Relaxed structures from a DFT study of an O vacancy near the interface of amorphous ZrO2 on amorphous SiO2

They can include metastable forms and reference structures, such as a clean host or a free molecule. Learned potentials proposed many of the starting structures, and made any amorphous part.

A reaction's end (H2O149Si35Zr40, charge +2), relaxed in HSE06:
226
Lattice="11 0 0 0 11 0 0 0 24.5741" pbc="T T T"
Si 7.924 2.312 0.255
O 7.012 3.7 0.282
Zr 3.24 10.72 0.296
O 0.615 8.647 0.435
O 1.137 3.261 0.558
Zr 4.27 7.546 0.934
O 6.985 1.202 1.016
O 9.251 2.755 1.095
Zr 10.618 4.669 1.1
O 8.758 5.773 1.159
O 6.17 8.064 1.228
O 1.521 0.205 1.347
Zr 10.733 10.257 1.302
O 8.926 8.642 1.433
Zr 7.21 10.037 1.556
O 3.952 0.81 1.924
O 3.395 9.227 1.981
O 9.02 0.077 2.081
Zr 2.21 2.092 2.071
O 0.521 5.931 2.359
O 4.105 3.267 2.524
O 3.341 6.638 2.52
Zr 7.735 4.881 2.65
Zr 5.594 1.889 2.808
O 0.162 1.653 3.01
O 0.141 9.009 2.995
Zr 9.213 1.871 3.137
O 7.332 2.927 3.051
O 9.68 4.175 3.143
O 5.821 10.761 3.056
O 1.666 3.611 3.416
O 5.828 5.353 3.394
Zr 1.637 7.617 3.363
O 7.514 9.097 3.392
Zr 9.3 8.185 3.502
Zr 3.705 10.423 3.603
Zr 3.779 4.949 3.672
O 2.49 0.99 3.907
O 8.151 6.443 3.905
Zr 0.227 5.003 4.346
O 8.193 0.543 4.51
O 10.854 7.095 4.613
O 2.745 8.733 4.606
O 2.094 5.96 4.68
O 5.229 1.652 4.759
Zr 1.065 2.034 4.952
Zr 6.726 10.038 4.981
O 9.83 2.418 5.244
Zr 6.534 6.186 5.28
O 4.704 10.09 5.335
O 3.721 3.824 5.429
O 0.159 0.217 5.538
O 4.472 6.255 5.53
O 9.083 8.826 5.462
O 7.105 4.29 5.615
O 6.177 8.15 5.631
O 1.102 3.862 5.87
O 9.919 5.238 5.944
Zr 9.208 0.495 6.228
Zr 4.197 8.254 6.254
O 2.323 1.362 6.516
Zr 4.293 2.151 6.456
Zr 8.707 3.728 6.456
Zr 9.902 7.284 6.496
Zr 2.636 5.071 6.684
O 7.415 10.614 6.883
O 7.936 6.549 6.985
Zr 1.229 10.652 7.136
O 0.308 8.597 7.199
O 8.289 1.931 7.318
O 2.725 9.364 7.434
O 0.844 5.989 7.613
O 4.743 0.496 7.714
O 3.234 6.812 7.726
O 5.754 2.779 7.772
O 10.398 0.027 7.993
O 3.241 3.701 8.123
O 4.992 8.685 8.134
Zr 6.691 0.933 8.316
O 0.517 3.189 8.463
O 8.921 4.261 8.496
O 5.616 5.681 8.503
Zr 1.579 7.758 8.552
Zr 7.628 6.055 8.937
O 2.028 0.313 8.988
Zr 10.866 4.883 9.098
O 9.66 6.792 9.094
Zr 3.918 10.236 9.091
Zr 1.947 2.301 9.5
Zr 5.056 3.84 9.505
Zr 4.707 7.217 9.548
O 8.587 1.012 9.694
O 6.016 10.516 9.742
O 6.854 7.654 9.833
O 3.049 8.443 9.853
O 0.374 9.078 9.886
Zr 10.274 10.9 9.949
O 3.869 2.103 10.07
O 6.396 2.161 10.123
O 7.029 4.525 10.212
O 0.97 6.372 10.199
Zr 8.334 3.002 10.272
O 3.742 5.585 10.534
O 0.294 1.461 10.738
O 9.938 4.12 10.858
Zr 10.34 7.645 10.862
O 9.071 9.39 10.874
Zr 7.04 9.341 11.007
O 1.563 3.754 11.056
O 5.09 8.408 11.386
O 3.95 10.727 11.431
H 5.017 3.509 11.468
Zr 5.164 1.516 11.616
O 8.783 6.646 11.745
Zr 2.174 5.576 11.83
O 7.053 0.147 12.085
Zr 10.932 2.9 12.224
O 8.844 2.175 12.289
Si 4.2 9.392 12.32
O 0.593 7.067 12.545
O 3.471 2.143 12.994
O 7.195 8.21 13.015
O 2.934 8.697 13.036
Si 7.625 1.335 13.066
O 6.306 2.253 13.124
Si 8.325 7.02 13.221
O 3.29 5.977 13.433
O 0.785 1.649 13.472
H 3.873 2.894 13.461
O 0.813 4.341 13.483
O 5.205 9.763 13.584
Si 2.269 1.485 13.987
O 9.542 7.797 13.957
Si 0.12 7.474 14.066
O 2.541 10.932 14.078
O 7.734 5.85 14.153
Si 6.191 8.672 14.267
Si 2.329 9.384 14.391
O 8.088 0.744 14.487
O 0.825 8.844 14.524
O 5.369 7.334 14.614
Si 4.267 6.108 14.702
O 9.594 4.188 14.777
O 4.939 4.629 14.867
Si 0.163 4.668 14.959
O 0.347 6.272 15.109
O 2.59 2.274 15.327
O 7.223 9.359 15.306
Si 8.256 4.908 15.38
O 3.099 9.129 15.764
Si 7.952 10.77 15.772
O 7.132 3.877 15.921
O 3.538 6.376 16.131
Si 5.529 3.904 16.206
O 0.657 3.979 16.317
O 4.899 2.429 16.472
O 9.423 10.754 16.453
O 8.715 5.845 16.605
Si 3.361 1.983 16.725
O 7.026 0.293 16.982
O 3.133 0.448 17.097
O 0.349 1.436 17.107
Si 3.438 9.876 17.157
O 5.005 9.788 17.377
Si 0.913 2.918 17.525
O 5.039 4.753 17.504
Si 4.288 6.196 17.563
Si 10.088 0.588 17.691
O 2.515 2.863 17.784
O 5.497 7.241 17.763
Si 6.3 10.37 18.091
Si 8.877 5.761 18.213
O 2.657 9.123 18.328
O 9.152 1.704 18.435
O 10.248 6.479 18.638
O 7.13 9.062 18.582
O 8.745 4.238 18.701
O 3.235 6.514 18.742
O 10.453 10.528 18.849
O 0.169 3.324 18.9
Si 6.542 7.591 18.939
O 7.717 6.537 18.961
Si 9.614 3.022 19.275
O 6.003 0.248 19.401
Si 2.658 7.904 19.387
O 1.17 7.671 19.847
Si 10.664 7.205 20.019
Si 9.849 10.146 20.308
O 5.895 7.442 20.404
O 9.806 8.535 20.39
O 8.367 10.737 20.551
Si 6.905 0.39 20.733
O 3.52 8.359 20.686
O 9.413 2.857 20.88
O 6.995 1.964 21.047
O 10.513 6.125 21.225
O 10.812 10.834 21.413
Si 4.683 7.538 21.457
Si 8.125 2.769 21.863
O 4.034 6.126 21.907
O 6.145 10.67 21.953
O 7.61 4.235 22.296
O 1.03 7.528 22.713
O 5.301 8.331 22.744
Si 0.359 0.31 22.841
O 0.936 1.838 22.795
Si 10.693 6.56 22.776
O 2.531 4.05 22.968
O 5.105 4.089 23.119
Si 3.809 5.064 23.125
O 9.399 7.398 23.228
Si 6.037 9.707 23.216
O 1.66 10.274 23.166
O 8.336 1.99 23.289
Si 6.586 4.569 23.51
Si 1.895 2.768 23.727
Si 1.521 8.671 23.705
O 10.87 5.365 23.85
O 6.664 6.107 23.895
O 7.443 9.411 23.979
O 10.364 0.046 24.058
O 3.078 8.617 24.156
O 2.989 1.774 24.408
O 5.184 10.367 24.429
O 3.77 5.907 24.496
Zr 8.013 7.422 24.566

A reaction's end (H2O149Si35Zr40, charge +2), relaxed in HSE06:
226
Lattice="11 0 0 0 11 0 0 0 24.5741" pbc="T T T"
Si 7.884 2.268 0.238
Zr 3.251 10.694 0.245
O 6.987 3.674 0.276
O 0.582 8.673 0.413
O 1.15 3.192 0.515
Zr 4.261 7.516 0.912
O 6.936 1.175 1.008
O 9.216 2.7 1.071
Zr 10.63 4.597 1.055
O 8.79 5.704 1.091
O 6.164 8.001 1.217
O 1.561 0.179 1.286
Zr 10.738 10.291 1.32
O 8.905 8.58 1.429
Zr 7.16 9.961 1.54
O 3.953 0.783 1.887
O 8.95 0.006 2.05
Zr 2.208 2.044 2.035
O 3.387 9.184 1.965
O 0.529 5.861 2.322
O 3.343 6.592 2.507
O 4.067 3.248 2.559
Zr 7.754 4.815 2.571
Zr 5.563 1.855 2.763
O 0.083 1.425 2.939
O 7.303 2.886 3.046
O 0.15 8.98 2.967
O 5.794 10.71 3.046
Zr 9.155 1.787 3.111
O 9.667 4.096 3.092
Zr 1.624 7.564 3.345
O 1.487 3.455 3.38
O 5.891 5.309 3.353
O 7.477 9.024 3.387
Zr 9.301 8.168 3.477
Zr 3.696 10.367 3.578
Zr 3.871 4.983 3.713
O 2.454 0.917 3.847
O 8.197 6.393 3.835
Zr 0.197 4.93 4.275
O 8.162 0.469 4.496
O 10.871 7.054 4.568
O 2.746 8.656 4.577
O 5.19 1.596 4.717
O 2.088 5.864 4.683
Zr 0.995 1.916 4.88
Zr 6.692 9.982 4.967
O 9.808 2.313 5.194
Zr 6.625 6.18 5.231
O 4.673 10.031 5.335
O 3.667 3.792 5.433
O 4.569 6.242 5.375
O 9.113 8.806 5.439
O 0.155 0.108 5.555
O 7.131 4.298 5.703
O 6.196 8.116 5.664
O 1.003 3.755 5.839
O 9.884 5.189 5.847
Zr 9.198 0.385 6.2
Zr 4.184 8.151 6.215
O 2.307 1.293 6.43
Zr 4.248 2.082 6.385
Zr 8.747 3.659 6.471
Zr 9.945 7.227 6.455
Zr 2.442 4.921 6.684
O 7.39 10.544 6.875
O 8 6.581 6.992
O 0.283 8.569 7.22
Zr 1.246 10.654 7.183
O 8.297 1.842 7.28
O 2.713 9.329 7.426
O 3.11 6.723 7.572
O 5.791 2.739 7.66
O 0.696 5.934 7.657
O 4.725 0.508 7.761
O 10.416 0.059 8.027
O 3.261 3.564 8.056
O 4.96 8.55 8.107
Zr 6.715 0.864 8.31
O 5.577 5.669 8.434
O 0.595 3.223 8.49
O 8.923 4.204 8.504
Zr 1.553 7.697 8.534
Zr 7.639 6.029 8.906
O 2.159 0.389 8.995
Zr 3.967 10.117 9.037
Zr 5.103 3.777 9.234
O 9.614 6.722 9.237
Zr 10.851 4.833 9.294
Zr 1.95 2.337 9.585
Zr 4.696 7.131 9.612
O 6.088 10.356 9.637
O 8.517 1.006 9.688
O 3.039 8.365 9.822
O 6.826 7.553 9.89
O 0.349 9.115 9.889
Zr 10.244 10.903 9.972
O 6.223 2.116 10.124
O 6.931 4.479 10.135
O 0.95 6.425 10.241
Zr 8.207 2.944 10.326
O 3.822 2.614 10.384
O 3.667 5.616 10.588
O 0.276 1.466 10.758
O 9.753 4.096 10.931
Zr 10.317 7.673 10.908
O 9.041 9.409 10.897
O 1.324 3.881 10.988
Zr 7.019 9.294 11.027
O 3.987 10.656 11.314
O 5.058 8.342 11.408
Zr 4.898 1.512 11.762
O 8.779 6.7 11.836
Zr 2.108 5.609 11.905
O 6.944 0.091 12.111
H 5.534 5.506 12.196
O 8.761 2.104 12.288
Zr 10.844 2.892 12.272
Si 4.151 9.352 12.29
H 5.967 5.101 12.644
O 0.53 7.068 12.603
O 3.266 1.921 12.798
Si 7.511 1.307 13.047
O 6.23 2.299 13.017
O 2.841 8.734 12.985
O 7.152 8.224 13.073
Si 8.292 7.048 13.306
O 0.653 1.684 13.544
O 0.792 4.347 13.471
O 3.22 6.024 13.495
O 5.116 9.767 13.566
Si 2.203 1.482 13.922
Si 0.068 7.443 14.142
O 9.497 7.809 14.074
O 2.338 10.915 14.147
O 7.709 5.851 14.208
Si 6.112 8.701 14.288
Si 2.281 9.365 14.399
O 7.917 0.8 14.516
O 5.303 7.366 14.645
O 0.81 8.773 14.618
O 9.564 4.141 14.727
Si 4.225 6.122 14.748
O 4.956 4.683 14.902
Si 0.133 4.619 14.96
O 0.299 6.216 15.148
O 2.583 2.277 15.255
O 7.119 9.409 15.331
Si 8.246 4.863 15.39
O 3.148 9.094 15.715
Si 7.853 10.813 15.796
O 7.116 3.843 15.933
Si 5.506 3.894 16.212
O 3.499 6.358 16.181
O 0.599 3.909 16.312
O 4.883 2.414 16.434
O 9.345 10.784 16.427
Si 3.341 1.961 16.641
O 8.758 5.765 16.616
O 6.964 0.31 17.044
O 3.132 0.419 17.02
O 0.328 1.374 17.12
Si 3.422 9.85 17.119
O 4.975 9.742 17.415
Si 0.899 2.856 17.517
O 5.015 4.713 17.534
Si 4.273 6.16 17.595
Si 10.039 0.562 17.685
O 2.503 2.813 17.736
O 5.494 7.197 17.773
Si 6.257 10.346 18.128
Si 8.902 5.732 18.224
O 2.612 9.096 18.276
O 9.131 1.69 18.445
O 10.272 6.465 18.631
O 7.117 9.044 18.586
O 8.761 4.228 18.76
O 3.226 6.499 18.775
O 10.369 10.477 18.833
O 0.177 3.271 18.904
O 7.739 6.53 18.94
Si 6.547 7.565 18.933
Si 9.624 2.99 19.294
Si 2.647 7.908 19.371
O 5.94 0.191 19.454
O 1.166 7.698 19.866
Si 10.67 7.19 20.015
Si 9.801 10.107 20.308
O 5.908 7.407 20.404
O 9.78 8.496 20.402
O 3.539 8.375 20.649
O 8.318 10.69 20.579
Si 6.868 0.37 20.759
O 9.422 2.808 20.899
O 6.984 1.952 21.021
O 10.542 6.087 21.203
Si 4.676 7.527 21.429
O 10.77 10.806 21.403
Si 8.115 2.736 21.853
O 4.012 6.122 21.88
O 6.116 10.7 22.016
O 7.621 4.207 22.298
O 0.947 1.807 22.744
O 1.044 7.484 22.722
O 5.287 8.316 22.725
Si 0.35 0.287 22.817
Si 10.717 6.507 22.757
O 2.533 4.025 22.931
O 5.103 4.08 23.082
Si 3.802 5.05 23.09
O 1.649 10.246 23.124
O 9.419 7.338 23.209
Si 6.042 9.667 23.224
O 8.287 1.94 23.275
Si 6.58 4.549 23.494
Si 1.914 2.726 23.674
Si 1.501 8.658 23.694
O 10.898 5.299 23.815
O 6.659 6.084 23.883
O 7.458 9.355 23.956
O 10.379 0.062 24.064
O 3.062 8.601 24.141
O 3.023 1.735 24.335
O 3.758 5.884 24.467
Zr 8.038 7.379 24.542
O 5.219 10.277 24.491
